Relaxed structures from a DFT study of N on O's site in ZrO2 (P21/c); on the O site with 3 Zr at a mean 2.09 Å

They can include metastable forms, forms that only their symmetry keeps from distorting, and reference structures, such as a clean host or a free molecule. Many lattices were held, and may come from another functional. Learned potentials proposed many of the starting structures, and made any amorphous part.

A supercell with the defect (1 N, 95 O and 48 Zr atoms, charge +2, net moment 1 μB), relaxed in HSE06:
144
Lattice="-4.2917 -10.4497 -5.2508 4.2917 -10.4497 5.2508 -11.1685 5.2249 5.2802" pbc="T T T"
Zr -3.373 -10.219 -3.701
O -4.951 -9.093 -2.742
O -4.503 -11.784 -2.496
O -4.502 -6.55 -2.491
O -7.747 -9.509 -1.865
O -2.628 -14.787 -1.834
O -2.624 -9.542 -1.828
O -2.6 -4.319 -1.846
Zr -6.059 -10.66 -1.524
Zr -6.068 -5.436 -1.511
Zr -3.832 -13.287 -1.101
Zr -8.964 -8.056 -1.085
Zr -3.832 -8.049 -1.089
O -2.106 -17.426 -0.804
O -2.14 -12.174 -0.794
O -7.265 -12.135 -0.755
O -12.437 -6.926 -0.757
O -2.126 -6.924 -0.778
O -7.302 -6.87 -0.71
O -0.211 -19.621 -0.101
O -5.399 -14.411 -0.108
O -0.226 -14.412 -0.129
O -10.528 -9.167 -0.095
O -5.389 -9.176 -0.116
O -0.261 -9.166 -0.133
O -10.538 -3.953 -0.102
O -5.365 -3.951 -0.117
O -0.223 -3.95 -0.126
O -4.931 -11.722 0.137
O -4.939 -6.494 0.134
O -10.094 -6.493 0.154
O -3.059 -13.987 0.783
O -8.178 -8.775 0.77
O -3.059 -8.729 0.801
O -8.162 -3.588 0.778
O -13.345 -3.507 0.815
O -3.035 -3.492 0.768
Zr -1.353 -18.058 1.116
Zr -6.489 -12.836 1.126
Zr -1.386 -12.85 1.114
Zr -11.648 -7.616 1.123
Zr -6.498 -7.62 1.124
Zr -1.364 -7.587 1.103
Zr -11.635 -2.399 1.13
Zr -6.478 -2.409 1.092
Zr -1.331 -2.391 1.095
Zr 0.769 -10.17 1.439
Zr -4.261 -15.464 1.533
Zr 0.917 -15.466 1.542
Zr -9.396 -10.212 1.547
Zr -4.249 -10.227 1.527
Zr -4.219 -4.995 1.514
Zr 0.897 -5.007 1.528
Zr -4.241 0.215 1.525
Zr -9.398 -5.017 1.566
O -2.534 -6.104 1.843
O -2.534 -0.908 1.828
O -2.566 -16.612 1.863
O -7.711 -11.353 1.885
O -2.545 -11.355 1.852
O -12.847 -6.127 1.869
O -7.672 -0.938 1.869
O -7.773 -6.271 2.051
O -5.824 -14.34 2.521
O -0.649 -14.324 2.503
O -10.977 -9.123 2.541
O -5.8 -9.102 2.515
O -0.691 -9.079 2.515
O -10.947 -3.908 2.528
O -5.821 -3.907 2.521
O -0.665 -3.873 2.501
O -5.807 1.334 2.513
O -0.188 -11.771 2.725
O -5.34 -6.547 2.746
O -5.385 -17.017 2.762
O -10.514 -11.796 2.779
O -5.367 -11.796 2.763
O -10.526 -6.594 2.794
O -0.205 -6.563 2.754
O -10.504 -1.363 2.77
O -5.34 -1.358 2.757
O 1.711 -9.646 3.288
O -8.662 -14.782 3.429
O -3.468 -14.755 3.394
O -3.474 -9.557 3.426
O -8.588 -9.424 3.431
O -8.579 -4.268 3.406
O -3.478 -4.309 3.416
O -8.6 0.895 3.44
Zr -6.936 -15.895 3.748
Zr -12.105 -10.695 3.748
Zr -6.919 -10.676 3.731
Zr -1.776 -10.681 3.741
Zr -12.11 -5.459 3.746
Zr -1.764 -5.441 3.741
Zr -6.841 -5.35 3.704
Zr -12.077 -0.239 3.764
Zr -6.894 -0.223 3.758
Zr 0.494 -13.268 4.131
Zr -4.642 -8.054 4.139
Zr 0.483 -8.087 4.135
Zr -9.81 -13.258 4.181
Zr -4.679 -13.304 4.163
Zr -9.937 -8.099 4.182
Zr -9.813 -2.824 4.167
Zr -4.645 -2.809 4.177
Zr -9.814 2.369 4.197
O 2.228 -12.155 4.364
O -2.979 -12.16 4.49
O -8.13 -12.134 4.495
O -2.968 -6.929 4.475
O -8.114 -1.701 4.494
O -8.399 -6.559 4.888
O -6.237 -9.183 5.128
O -1.085 -9.188 5.133
O -6.228 -3.936 5.157
O -5.833 -6.518 5.347
O -10.958 -11.722 5.414
O -5.781 -11.726 5.392
O -0.629 -11.729 5.367
O -11.03 -6.495 5.39
O -0.627 -6.52 5.377
O -10.953 -1.266 5.399
O -5.785 -1.255 5.402
O -10.931 3.972 5.42
O 1.281 -8.797 5.974
O -3.92 -8.744 6.049
O -9.033 -8.73 6.057
O -9.101 -3.483 6.06
O -3.909 -3.519 6.066
O -9.062 1.707 6.062
N -8.561 -6.149 6.191
Zr -7.207 -7.809 6.397
Zr -2.203 -7.623 6.369
Zr -7.367 -2.383 6.375
Zr -5.043 -10.287 6.803
Zr -5.115 -4.999 6.787
O -8.546 -11.355 7.122
O -3.446 -6.153 7.114
O -8.558 -0.901 7.115
O -6.614 -9.172 7.801
O -6.705 -3.906 7.78
O -6.382 -6.586 8.003
Zr -7.727 -5.366 9.108
